Relaxed structures from a DFT study of these cases:
- a regular Si-Si bond with added H and OH near the interface of nitrided SiO2 on Si(001)
- a regular Si-Si bond near the interface of nitrided SiO2 on Si(001)

They can include metastable forms and reference structures, such as a clean host or a free molecule. Learned potentials proposed many of the starting structures, and made any amorphous part.

A periodic cell (H7N9O80Si169), relaxed in r2SCAN:
265
Lattice="12.1738 0 0 0 12.1738 0 0.1774 0.0424 29.7856" pbc="T T T"
O 0.745 5.767 0.133
O 4.86 9.847 0.171
O 7.213 2.59 0.301
Si 10.694 11.721 0.336
Si 1.608 0.288 0.369
Si 4.032 5.384 0.548
Si 8.761 3.046 0.551
O 1.288 3.408 0.638
Si 10.767 7.876 0.596
Si 6.357 10.364 0.614
Si 5.779 1.913 0.663
Si 8.485 6.996 0.728
Si 3.414 9.279 0.725
Si 0.074 6.338 1.56
Si 9.79 1.261 1.732
Si 1.41 2.21 1.747
Si 10.943 9.874 1.806
Si 4.854 3.666 1.898
Si 8.611 4.963 1.881
Si 3.756 7.29 1.874
Si 7.347 8.644 1.904
Si 6.101 0.038 2.001
Si 2.416 10.937 1.967
Si 11.641 1.846 3.099
Si 10.558 5.44 3.088
Si 1.838 6.758 3.123
Si 8.025 0.62 3.214
Si 3.078 2.976 3.248
Si 6.737 4.326 3.193
Si 5.555 7.921 3.242
Si 9.165 9.287 3.243
Si 0.592 10.305 3.245
Si 4.237 11.646 3.297
Si 9.855 7.33 4.442
Si 0.033 0.031 4.527
Si 7.378 2.479 4.529
Si 11.055 3.652 4.521
Si 2.431 4.889 4.485
Si 6.148 6.108 4.597
Si 1.25 8.51 4.585
Si 4.896 9.765 4.566
Si 3.7 1.252 4.684
Si 8.578 11.032 4.655
Si 1.835 0.631 5.948
Si 5.573 1.867 5.943
Si 9.205 3.085 5.886
Si 0.662 4.284 5.91
Si 4.271 5.496 5.881
Si 8.025 6.726 5.865
Si 11.598 7.924 5.915
Si 3.084 9.142 5.926
Si 6.722 10.386 5.934
Si 10.426 11.62 5.956
Si 7.373 8.541 7.247
Si 6.141 0.031 7.301
Si 9.802 1.276 7.282
Si 1.263 2.477 7.291
Si 4.916 3.695 7.271
Si 8.6 4.913 7.259
Si 0.042 6.107 7.273
Si 3.693 7.312 7.277
Si 11.016 9.761 7.28
Si 2.472 10.97 7.28
Si 7.982 0.639 8.633
Si 3.097 3.077 8.644
Si 6.75 4.318 8.616
Si 10.405 5.521 8.645
Si 1.866 6.716 8.64
Si 5.541 7.93 8.616
Si 9.179 9.159 8.629
Si 0.666 10.355 8.646
Si 4.301 11.591 8.634
Si 11.616 1.882 8.65
Si 0.06 0.03 9.971
Si 3.694 1.24 9.989
Si 7.368 2.478 9.962
Si 11.025 3.711 10.005
Si 2.498 4.909 10.016
Si 6.144 6.129 10.008
Si 9.782 7.344 10.009
Si 1.264 8.534 10.014
Si 4.911 9.757 9.986
Si 8.575 10.98 9.99
Si 5.535 1.868 11.306
Si 9.187 3.108 11.326
Si 6.736 10.38 11.341
Si 10.419 11.586 11.322
Si 1.875 0.614 11.352
Si 0.679 4.289 11.378
Si 4.314 5.562 11.387
Si 7.962 6.726 11.382
Si 11.604 7.954 11.374
Si 3.09 9.138 11.373
Si 9.834 1.269 12.622
Si 6.111 0.048 12.672
Si 1.309 2.438 12.714
Si 4.967 3.703 12.661
Si 8.584 4.89 12.744
Si 12.225 6.123 12.717
Si 7.324 8.559 12.72
Si 11.001 9.794 12.734
Si 2.441 10.948 12.728
Si 3.706 7.377 12.816
Si 7.991 0.713 13.923
Si 11.652 1.767 14.036
Si 3.184 3.063 14.012
Si 9.151 9.188 14.043
Si 4.274 11.576 14.037
Si 6.73 4.312 14.094
Si 10.438 5.466 14.085
Si 1.828 6.734 14.131
Si 5.551 8.015 14.188
Si 0.636 10.333 14.16
Si 9.759 7.332 15.349
Si 8.477 11.078 15.286
Si 3.752 1.239 15.38
Si 7.351 2.446 15.388
Si 11.11 3.579 15.396
Si 2.532 4.85 15.362
Si 6.162 6.12 15.497
Si 12.213 12.163 15.516
Si 1.18 8.513 15.586
Si 4.94 9.906 15.562
Si 9.148 3.31 16.624
Si 1.862 0.904 16.736
Si 5.735 1.306 16.653
Si 0.89 3.865 16.691
Si 4.176 5.838 16.711
Si 6.594 11.243 16.715
Si 10.159 11.879 16.665
H 9.752 1.149 16.794
O 8.861 4.97 16.788
Si 7.928 7.017 16.751
Si 3.171 8.896 16.81
Si 11.374 8.057 16.866
H 10.806 9.43 16.935
O 3.688 7.363 17.039
O 7.248 8.558 17.026
O 1.375 2.392 17.263
H 9.532 5.264 17.425
H 5.538 1.85 18.022
O 0.673 4.86 17.964
O 2.318 12.142 18.009
O 9.271 3.054 18.242
O 4.235 5.161 18.201
N 9.943 11.227 18.277
O 0.404 10.459 18.409
N 7.147 10.841 18.383
Si 7.011 9.137 18.533
N 2.986 9.477 18.458
Si 1.944 10.79 18.831
O 5.539 8.731 19.02
Si 8.368 6.781 19.061
Si 8.469 11.637 19.133
Si 11.187 7.447 19.241
Si 11.196 10.534 19.254
O 8.189 1.056 19.362
Si 0.828 5.2 19.537
O 8.094 8.36 19.484
Si 8.445 2.644 19.563
O 7.108 5.913 19.576
Si 4.051 8.72 19.616
Si 3.811 5.566 19.719
N 9.917 6.192 19.668
O 0.424 6.77 19.718
O 6.978 3.326 19.807
O 3.709 7.168 19.954
O 2.337 4.951 20.052
N 10.979 8.978 20.085
O 11.865 4.342 20.31
O 1.961 11.04 20.426
O 11.322 11.68 20.417
Si 6.556 4.732 20.517
O 4.949 4.873 20.649
Si 10.347 4.784 20.732
O 8.756 11.117 20.651
N 9.406 3.267 20.868
O 4.028 9.602 20.983
Si 10.08 11.641 21.463
Si 2.913 10.577 21.648
Si 10.749 8.974 21.82
O 7.332 4.959 21.927
O 9.83 0.86 22.152
O 10.47 5.332 22.272
O 9.442 8.144 22.273
O 3.483 11.943 22.294
Si 9.326 2.37 22.37
O 10.493 10.457 22.456
O 12.055 8.436 22.616
O 2.158 9.723 22.778
O 5.844 0.505 23.093
O 7.856 2.221 23.079
O 10.398 2.991 23.392
Si 7.041 5.621 23.373
O 5.444 5.498 23.463
O 7.413 7.192 23.523
Si 4.303 0.32 23.559
O 0.422 4.449 23.612
Si 10.988 4.482 23.56
Si 0.957 9.095 23.634
Si 8.728 8.129 23.738
Si 6.982 1.21 24.013
O 2.897 5.236 24.008
O 3.85 1.776 24.151
O 8.387 9.617 24.314
O 7.796 4.767 24.526
O 7.903 0.041 24.591
Si 4.373 5.421 24.639
O 1.464 7.908 24.606
O 0.363 10.252 24.582
Si 1.572 4.64 24.72
H 9.618 7.479 24.692
O 4.138 11.401 24.743
O 10.374 5.033 24.945
O 10.28 11.426 25.094
Si 8.727 10.964 25.166
O 6.175 1.939 25.258
Si 4.62 2.453 25.441
O 1.873 3.289 25.547
O 4.66 4.075 25.497
O 4.523 6.784 25.497
Si 8.964 4.627 25.647
Si 11.657 10.906 25.751
O 1.097 5.648 25.867
O 5.348 9.39 25.881
Si 0.905 7.222 25.963
Si 4.345 10.651 26.142
O 9.036 3.125 26.247
O 11.506 7.452 26.208
Si 5.259 7.864 26.457
O 0.35 12.05 26.488
O 2.966 9.998 26.713
O 8.361 10.734 26.721
O 6.739 7.369 26.791
N 3.76 2.037 26.898
O 8.685 5.631 26.861
O 11.257 9.88 26.928
Si 2.28 2.929 27.076
O 1.693 7.768 27.248
O 9.219 8.177 27.249
Si 10.815 8.393 27.321
O 4.844 11.741 27.251
O 10.787 1.479 27.472
Si 8.139 7.002 27.486
Si 9.383 2.254 27.579
O 1.141 2.022 27.736
Si 2.862 8.736 27.736
Si 12.235 0.841 27.761
N 8.222 1.035 27.843
H 7.256 1.328 27.764
O 4.293 7.957 27.759
Si 4.201 0.841 28.047
O 2.335 4.243 28.048
Si 8.436 11.538 28.125
O 9.529 3.304 28.825
O 11.347 8.066 28.797
O 9.855 11.326 28.903
O 2.938 0.409 28.969
O 5.338 1.477 29.007
O 7.286 10.849 29.03
O 7.923 6.797 29.06
H 5.116 5.628 29.173
O 2.557 9.189 29.243
N 0.205 0.106 29.345
Si 2.09 4.7 29.603

A periodic cell (H7N9O80Si169), relaxed in r2SCAN:
265
Lattice="12.1738 0 0 0 12.1738 0 0.1774 0.0424 29.7856" pbc="T T T"
O 0.743 5.766 0.134
O 4.863 9.847 0.17
O 7.213 2.59 0.302
Si 10.697 11.723 0.336
Si 1.611 0.288 0.369
Si 8.761 3.048 0.55
O 1.288 3.406 0.635
Si 4.031 5.385 0.55
Si 10.77 7.877 0.594
Si 6.36 10.365 0.614
Si 5.78 1.913 0.665
Si 8.488 6.996 0.724
Si 3.417 9.278 0.723
Si 0.073 6.338 1.561
Si 9.789 1.262 1.732
Si 1.409 2.21 1.747
Si 10.941 9.875 1.806
Si 4.852 3.665 1.899
Si 8.609 4.964 1.88
Si 3.753 7.29 1.876
Si 7.346 8.642 1.902
Si 6.099 0.038 2.003
Si 2.414 10.935 1.965
Si 11.638 1.846 3.098
Si 10.555 5.441 3.088
Si 1.835 6.758 3.124
Si 8.022 0.621 3.214
Si 3.075 2.976 3.247
Si 6.735 4.327 3.193
Si 5.553 7.921 3.242
Si 9.161 9.287 3.242
Si 0.589 10.305 3.245
Si 4.234 11.645 3.297
Si 9.849 7.33 4.442
Si 0.027 0.031 4.527
Si 7.372 2.479 4.529
Si 11.049 3.651 4.521
Si 2.424 4.887 4.485
Si 6.142 6.108 4.598
Si 1.244 8.51 4.586
Si 4.89 9.763 4.567
Si 3.693 1.251 4.684
Si 8.57 11.032 4.655
Si 1.827 0.63 5.948
Si 5.566 1.866 5.943
Si 9.199 3.086 5.887
Si 0.654 4.283 5.911
Si 4.263 5.494 5.88
Si 8.019 6.727 5.866
Si 11.591 7.923 5.917
Si 3.077 9.141 5.926
Si 6.713 10.387 5.937
Si 10.418 11.62 5.955
Si 7.365 8.541 7.248
Si 6.128 0.032 7.304
Si 9.793 1.275 7.282
Si 1.251 2.476 7.293
Si 4.906 3.693 7.271
Si 8.59 4.912 7.259
Si 12.206 6.105 7.274
Si 3.681 7.308 7.274
Si 11.006 9.761 7.28
Si 2.462 10.969 7.28
Si 7.971 0.639 8.632
Si 3.085 3.076 8.644
Si 6.739 4.316 8.615
Si 10.394 5.519 8.646
Si 1.854 6.713 8.642
Si 5.528 7.926 8.61
Si 9.169 9.16 8.631
Si 0.655 10.357 8.644
Si 4.285 11.594 8.64
Si 11.605 1.88 8.654
Si 12.222 0.027 9.976
Si 3.671 1.243 10
Si 7.353 2.475 9.962
Si 11.01 3.71 10.009
Si 2.485 4.905 10.018
Si 6.13 6.127 10.005
Si 9.768 7.341 10.011
Si 1.247 8.534 10.01
Si 4.896 9.75 9.978
Si 8.566 10.983 9.992
Si 5.52 1.866 11.306
Si 9.17 3.104 11.328
Si 6.721 10.368 11.328
Si 10.41 11.585 11.33
Si 1.848 0.622 11.371
Si 0.665 4.287 11.382
Si 4.301 5.559 11.386
Si 7.946 6.721 11.381
Si 11.589 7.955 11.375
Si 3.071 9.142 11.364
Si 9.818 1.268 12.629
Si 6.084 0.028 12.654
Si 1.268 2.447 12.744
Si 4.956 3.701 12.664
Si 8.553 4.882 12.743
Si 12.216 6.125 12.716
Si 7.314 8.557 12.717
Si 10.981 9.789 12.742
Si 2.424 10.948 12.729
Si 3.683 7.38 12.802
Si 7.969 0.66 13.894
Si 3.169 3.064 14.013
Si 4.256 11.576 14.04
Si 11.595 1.806 14.085
Si 6.713 4.294 14.111
Si 10.415 5.469 14.066
Si 1.816 6.74 14.131
Si 9.139 9.165 14.06
Si 5.522 8.032 14.164
Si 0.619 10.34 14.158
Si 8.471 11.061 15.297
Si 3.737 1.241 15.383
Si 7.35 2.374 15.353
Si 2.523 4.854 15.36
Si 9.786 7.307 15.359
Si 11.053 3.652 15.451
Si 6.15 6.158 15.469
Si 12.196 12.17 15.517
Si 1.174 8.524 15.585
Si 4.932 9.909 15.561
Si 5.726 1.287 16.648
Si 9.076 3.308 16.645
Si 1.844 0.911 16.735
Si 0.877 3.886 16.702
Si 4.172 5.852 16.7
Si 7.947 7.031 16.728
Si 6.592 11.228 16.731
Si 10.156 11.87 16.674
H 9.763 1.142 16.813
O 8.319 4.809 16.823
Si 3.164 8.904 16.805
Si 11.387 8.046 16.881
H 10.81 9.416 16.936
O 3.665 7.367 17.041
O 7.303 8.581 17.02
O 1.345 2.4 17.251
H 7.595 4.7 17.457
H 5.553 1.863 18.009
O 0.716 4.877 17.981
O 2.306 12.157 18.012
O 4.254 5.173 18.191
O 9.263 3.049 18.254
N 9.945 11.205 18.281
O 0.41 10.457 18.413
N 7.148 10.826 18.402
Si 7.03 9.118 18.537
N 2.995 9.492 18.452
Si 1.948 10.799 18.831
Si 8.427 6.753 19.022
O 5.545 8.709 18.989
Si 8.478 11.615 19.146
Si 11.211 7.44 19.259
Si 11.204 10.528 19.26
O 8.216 1.036 19.383
O 7.181 5.801 19.455
O 8.086 8.311 19.493
Si 8.467 2.621 19.587
Si 0.857 5.205 19.556
Si 4.062 8.727 19.602
Si 3.832 5.579 19.712
N 9.95 6.202 19.698
O 0.454 6.775 19.739
O 6.986 3.28 19.844
O 3.714 7.178 19.949
O 2.369 4.951 20.066
N 10.994 8.976 20.094
O 11.894 4.342 20.323
O 1.973 11.045 20.427
O 11.325 11.682 20.417
Si 6.591 4.722 20.499
O 4.991 4.902 20.631
Si 10.372 4.786 20.736
O 8.767 11.093 20.663
N 9.43 3.264 20.879
O 4.05 9.614 20.967
Si 10.089 11.634 21.47
Si 2.934 10.582 21.642
Si 10.767 8.972 21.829
O 7.369 5.021 21.892
O 9.829 0.852 22.158
O 10.489 5.322 22.283
O 9.461 8.143 22.287
O 3.505 11.947 22.29
Si 9.346 2.368 22.382
O 10.516 10.455 22.464
O 12.077 8.436 22.62
O 2.183 9.724 22.774
O 5.862 0.512 23.097
O 7.872 2.234 23.088
O 10.426 2.978 23.401
Si 7.065 5.636 23.359
O 5.473 5.472 23.455
O 7.414 7.21 23.528
Si 4.319 0.326 23.558
O 0.449 4.441 23.604
Si 11.014 4.472 23.564
Si 0.98 9.101 23.634
Si 8.736 8.136 23.745
Si 6.998 1.218 24.019
O 2.922 5.233 24.001
O 3.866 1.781 24.151
O 8.398 9.627 24.315
O 7.837 4.777 24.498
O 7.922 0.051 24.595
Si 4.398 5.417 24.631
O 1.486 7.916 24.608
O 0.385 10.26 24.579
Si 1.596 4.639 24.713
H 9.615 7.479 24.706
O 4.148 11.407 24.741
O 10.408 5.022 24.954
O 10.295 11.426 25.096
Si 8.741 10.97 25.169
O 6.188 1.943 25.264
Si 4.632 2.455 25.445
O 1.891 3.29 25.545
O 4.676 4.078 25.504
O 4.552 6.787 25.476
Si 8.986 4.63 25.639
Si 11.675 10.908 25.75
O 1.117 5.65 25.856
O 5.361 9.396 25.874
Si 0.921 7.223 25.959
Si 4.354 10.653 26.139
O 9.04 3.128 26.244
O 11.522 7.451 26.207
Si 5.276 7.868 26.445
O 0.36 12.056 26.489
O 2.976 9.995 26.706
O 8.37 10.737 26.722
O 8.698 5.637 26.848
O 6.757 7.379 26.784
N 3.769 2.039 26.899
O 11.278 9.879 26.926
Si 2.289 2.931 27.076
O 1.706 7.763 27.248
O 9.236 8.18 27.248
Si 10.832 8.393 27.319
O 4.849 11.74 27.252
O 10.792 1.484 27.471
Si 8.155 7.006 27.479
Si 9.387 2.257 27.576
O 1.146 2.027 27.734
O 4.307 7.954 27.746
Si 2.876 8.733 27.73
Si 12.24 0.845 27.761
N 8.227 1.038 27.843
H 7.261 1.331 27.767
Si 4.205 0.84 28.048
O 2.34 4.246 28.048
Si 8.441 11.541 28.126
O 9.529 3.307 28.823
O 11.359 8.066 28.798
O 9.86 11.327 28.902
O 2.941 0.41 28.969
O 5.342 1.475 29.009
O 7.291 10.852 29.031
O 7.934 6.795 29.052
H 5.115 5.629 29.175
O 2.568 9.187 29.236
N 0.208 0.11 29.344
Si 2.09 4.7 29.604

A periodic cell (H7N9O80Si169, charge +1, net moment 1 μB), relaxed in r2SCAN:
265
Lattice="12.1738 0 0 0 12.1738 0 0.1774 0.0424 29.7856" pbc="T T T"
O 0.747 5.765 0.126
O 4.864 9.847 0.166
O 7.219 2.59 0.297
Si 10.701 11.718 0.336
Si 1.614 0.284 0.368
Si 8.768 3.046 0.549
Si 4.037 5.382 0.542
O 1.295 3.406 0.632
Si 10.775 7.878 0.593
Si 6.362 10.363 0.608
Si 5.786 1.912 0.661
Si 8.494 6.994 0.725
Si 3.419 9.277 0.72
Si 0.078 6.335 1.554
Si 9.795 1.258 1.729
Si 1.414 2.207 1.741
Si 10.947 9.872 1.807
Si 4.857 3.664 1.893
Si 8.615 4.961 1.878
Si 3.759 7.287 1.867
Si 7.351 8.641 1.897
Si 6.107 0.035 1.997
Si 2.42 10.933 1.964
Si 11.645 1.841 3.093
Si 10.562 5.436 3.083
Si 1.842 6.752 3.115
Si 8.03 0.615 3.21
Si 3.083 2.969 3.241
Si 6.741 4.321 3.188
Si 5.559 7.915 3.234
Si 9.167 9.282 3.238
Si 0.597 10.299 3.242
Si 4.243 11.64 3.292
Si 9.856 7.323 4.435
Si 0.036 0.025 4.52
Si 7.381 2.473 4.523
Si 11.056 3.646 4.515
Si 2.43 4.88 4.476
Si 6.149 6.102 4.591
Si 1.252 8.501 4.577
Si 4.899 9.757 4.558
Si 8.58 11.025 4.65
Si 3.703 1.246 4.678
Si 1.838 0.622 5.939
Si 5.577 1.859 5.938
Si 9.207 3.077 5.881
Si 0.662 4.276 5.903
Si 4.27 5.484 5.868
Si 8.027 6.719 5.858
Si 11.599 7.915 5.907
Si 3.086 9.131 5.914
Si 6.724 10.377 5.926
Si 10.43 11.612 5.949
Si 7.374 8.532 7.239
Si 6.142 0.019 7.292
Si 9.804 1.265 7.275
Si 1.261 2.467 7.281
Si 4.918 3.688 7.263
Si 8.6 4.905 7.251
Si 12.215 6.099 7.265
Si 3.688 7.297 7.261
Si 11.018 9.752 7.272
Si 2.474 10.958 7.267
Si 7.982 0.625 8.624
Si 11.617 1.868 8.644
Si 3.096 3.065 8.629
Si 6.751 4.312 8.61
Si 10.405 5.511 8.636
Si 1.863 6.706 8.631
Si 5.535 7.91 8.595
Si 9.18 9.151 8.621
Si 0.671 10.345 8.635
Si 4.301 11.574 8.622
Si 7.364 2.464 9.947
Si 3.685 1.224 9.968
Si 11.025 3.7 9.994
Si 2.497 4.896 10
Si 6.144 6.124 10.001
Si 9.783 7.335 10
Si 1.265 8.527 10.007
Si 4.902 9.727 9.964
Si 8.573 10.968 9.986
Si 0.061 12.186 9.965
Si 1.875 0.599 11.344
Si 5.525 1.847 11.278
Si 9.184 3.093 11.308
Si 6.725 10.337 11.313
Si 10.42 11.572 11.319
Si 0.682 4.274 11.363
Si 4.31 5.547 11.372
Si 7.964 6.727 11.378
Si 11.604 7.949 11.364
Si 3.091 9.124 11.371
Si 9.835 1.26 12.61
Si 4.956 3.68 12.632
Si 6.072 12.172 12.613
Si 1.304 2.425 12.705
Si 8.572 4.878 12.718
Si 12.242 6.119 12.693
Si 7.335 8.555 12.739
Si 10.99 9.779 12.741
Si 2.437 10.936 12.725
Si 3.712 7.357 12.81
Si 7.952 0.65 13.829
Si 11.634 1.806 14.044
Si 3.184 3.05 14.001
Si 10.428 5.486 14.03
Si 4.269 11.558 14.038
Si 6.725 4.275 14.061
Si 1.831 6.725 14.125
Si 9.158 9.186 14.095
Si 5.563 7.976 14.191
Si 0.625 10.323 14.152
Si 7.313 2.359 15.274
Si 8.458 11.125 15.31
Si 3.748 1.232 15.383
Si 11.1 3.681 15.372
Si 2.538 4.838 15.356
Si 9.792 7.287 15.365
Si 6.157 6.046 15.494
Si 12.216 12.176 15.498
Si 1.182 8.506 15.581
Si 4.942 9.875 15.55
Si 9.169 3.017 16.445
Si 5.741 1.277 16.645
Si 1.85 0.913 16.735
Si 0.885 3.885 16.686
Si 4.167 5.825 16.733
Si 7.947 6.94 16.709
Si 6.578 11.204 16.736
Si 10.179 11.893 16.682
Si 3.17 8.89 16.8
Si 11.391 8.032 16.882
H 10.817 9.408 16.928
O 3.686 7.356 17.038
O 7.282 8.465 17.038
O 9.914 1.474 17.18
O 1.303 2.388 17.261
H 10.597 1.68 17.841
H 5.596 1.889 17.995
O 0.706 4.873 17.969
O 2.29 12.166 18.021
O 8.565 3.393 18.226
H 8.059 4.229 18.153
O 4.228 5.177 18.24
N 9.944 11.223 18.27
N 2.99 9.501 18.439
O 0.4 10.452 18.412
N 7.156 10.757 18.398
Si 7.005 9.041 18.539
Si 1.94 10.801 18.832
Si 8.399 6.626 19.017
O 5.519 8.666 19.001
Si 8.455 11.601 19.128
O 8.204 1.06 19.305
Si 11.184 7.424 19.253
Si 11.197 10.511 19.26
O 7.228 5.559 19.424
O 8.029 8.172 19.485
Si 0.824 5.179 19.551
Si 4.031 8.738 19.607
Si 8.217 2.616 19.713
Si 3.773 5.609 19.743
N 9.936 6.157 19.678
O 0.408 6.742 19.759
O 3.62 7.206 19.951
O 2.328 4.939 20.084
N 10.956 8.963 20.085
O 6.761 3.154 20.173
O 11.852 4.279 20.275
O 1.959 11.04 20.427
O 11.306 11.677 20.404
Si 6.51 4.714 20.621
O 8.742 11.118 20.648
Si 10.351 4.761 20.719
O 4.936 5.014 20.708
N 9.367 3.245 20.832
O 4.049 9.635 20.959
Si 10.074 11.629 21.463
Si 2.925 10.589 21.648
Si 10.748 8.959 21.832
O 7.364 5.116 21.93
O 9.811 0.853 22.132
O 10.486 5.299 22.253
O 9.443 8.134 22.296
O 3.493 11.954 22.292
Si 9.329 2.361 22.379
O 10.49 10.449 22.45
O 12.07 8.442 22.604
O 2.179 9.713 22.766
O 5.857 0.517 23.096
O 7.859 2.246 23.075
O 10.434 2.973 23.358
Si 7.056 5.678 23.423
O 5.467 5.494 23.487
Si 4.314 0.326 23.564
O 0.45 4.437 23.59
Si 11.018 4.467 23.55
O 7.407 7.246 23.602
Si 0.973 9.101 23.631
Si 8.741 8.162 23.774
Si 6.986 1.228 24.022
O 2.913 5.237 24.004
O 3.861 1.78 24.155
O 8.411 9.661 24.308
O 7.831 4.785 24.525
O 7.933 0.078 24.587
O 1.464 7.913 24.605
O 0.375 10.27 24.558
Si 1.589 4.636 24.713
Si 4.38 5.426 24.655
H 9.643 7.515 24.719
O 4.154 11.396 24.736
O 10.402 5.017 24.929
O 10.306 11.457 25.085
Si 8.753 11.001 25.171
O 6.183 1.957 25.26
Si 4.622 2.459 25.452
O 1.883 3.287 25.543
O 4.662 4.081 25.512
O 4.53 6.794 25.498
Si 8.995 4.633 25.653
Si 11.679 10.919 25.742
O 1.094 5.647 25.848
O 5.368 9.393 25.883
Si 0.911 7.221 25.963
Si 4.357 10.648 26.14
O 9.056 3.129 26.245
O 11.513 7.45 26.216
Si 5.276 7.868 26.462
O 0.374 12.054 26.486
O 2.977 9.989 26.701
O 8.381 10.754 26.717
O 6.755 7.359 26.784
N 3.763 2.037 26.901
O 8.727 5.648 26.855
O 11.269 9.884 26.905
Si 2.283 2.931 27.077
O 1.712 7.756 27.243
O 4.848 11.742 27.246
O 9.227 8.193 27.252
Si 10.824 8.404 27.321
O 10.793 1.469 27.464
Si 8.156 7.009 27.486
Si 9.395 2.254 27.581
O 1.142 2.029 27.738
Si 2.874 8.732 27.733
Si 12.244 0.84 27.762
H 7.263 1.343 27.809
O 4.31 7.96 27.762
N 8.229 1.042 27.85
Si 4.206 0.839 28.049
O 2.337 4.25 28.04
Si 8.444 11.545 28.131
O 9.542 3.305 28.824
O 11.36 8.087 28.796
O 9.863 11.32 28.903
O 2.943 0.406 28.967
O 5.348 1.474 29.004
O 7.29 10.85 29.023
O 7.934 6.792 29.056
H 5.122 5.623 29.167
O 2.563 9.19 29.235
N 0.212 0.103 29.342
Si 2.094 4.7 29.599
